Relaxed surfaces of LiAgTe2Cs2 (P-4m2)

Miller indices refer to the conventional cell with roughly a = 4.9 Å, c = 8.2 Å. A slab's termination, or an adsorbate's site, needn't be the most stable one. Unless it was free, the lattice is the bulk crystal's, which may come from another functional.

A (001) slab (2 Ag, 4 Cs, 2 Li and 4 Te atoms), relaxed in r2SCAN+rVV10:
12
Lattice="4.8661 0 0 0 4.8661 0 0 0 30.2944" pbc="T T F"
Cs 0 2.433 7.935
Te 2.433 0 9.32
Li 0 0 10.881
Ag 2.433 2.433 10.876
Te 0 2.433 12.433
Cs 2.433 0 13.838
Cs 0 2.433 16.456
Te 2.433 0 17.861
Li 0 0 19.414
Ag 2.433 2.433 19.418
Te 0 2.433 20.974
Cs 2.433 0 22.359

A (111) slab (5 Ag, 10 Cs, 5 Li and 10 Te atoms), relaxed in r2SCAN+rVV10:
30
Lattice="6.8817 0 0 3.4409 8.912 0 0 0 31.0855" pbc="T T F"
Cs 5.199 1.799 7.9
Te 1.754 0.598 8.037
Cs 1.743 4.287 9.264
Li 6.554 7.564 9.302
Ag 3.774 7.627 9.429
Te 5.175 5.267 10.031
Te 8.55 8.242 11.106
Cs 1.723 0.77 11.847
Li 3.453 6.185 12.204
Ag 6.83 6.19 12.204
Cs 5.158 2.876 12.843
Te 1.718 4.214 13.333
Te 5.155 6.976 14.434
Cs 8.595 8.184 14.932
Ag 3.449 4.927 15.543
Li 6.864 4.927 15.543
Cs 1.713 1.669 16.153
Te 5.155 2.877 16.651
Te 8.6 5.639 17.752
Cs 5.158 6.977 18.243
Li 3.453 3.669 18.881
Ag 6.83 3.663 18.882
Cs 5.164 0.171 19.238
Te 1.668 1.611 19.98
Te 5.175 4.586 21.055
Ag 3.774 2.226 21.656
Li 6.554 2.289 21.783
Cs 8.624 5.566 21.822
Te 5.195 0.343 23.048
Cs 5.199 8.054 23.186

A (001) slab (3 Ag, 6 Cs, 3 Li and 6 Te atoms), relaxed in r2SCAN+rVV10 with the first 6 atoms held:
18
Lattice="4.8661 0 0 0 4.8661 0 0 0 38.5154" pbc="T T F"
Cs 0 2.433 16.411
Te 2.433 0 17.749
Li 0 0 19.258
Ag 2.433 2.433 19.258
Te 0 2.433 20.766
Cs 2.433 0 22.104
Cs 0 2.433 7.864
Te 2.433 0 9.249
Li 0 0 10.81
Ag 2.433 2.433 10.804
Te 0 2.433 12.364
Cs 2.433 0 13.759
Cs 0 2.433 24.757
Te 2.433 0 26.152
Li 0 0 27.706
Ag 2.433 2.433 27.711
Te 0 2.433 29.266
Cs 2.433 0 30.651
